Relaxed crystal structures

Cs3MnO4 (P21/m), relaxed in r2SCAN+U:
{"group": "P2_1/m", "cell": {"a": 7.232, "b": 6.453, "c": 8.16, "beta": 90.42}, "sites": [["Cs", "2e", 0.0791, 0.25, 0.1726], ["Cs", "2e", 0.6765, 0.25, 0.4762], ["Cs", "2e", 0.6127, 0.25, 0.9415], ["Mn", "2e", 0.1744, 0.25, 0.7197], ["O", "2e", 0.2268, 0.25, 0.519], ["O", "2e", 0.944, 0.25, 0.7567], ["O", "4f", 0.2688, 0.0371, 0.8123]]}
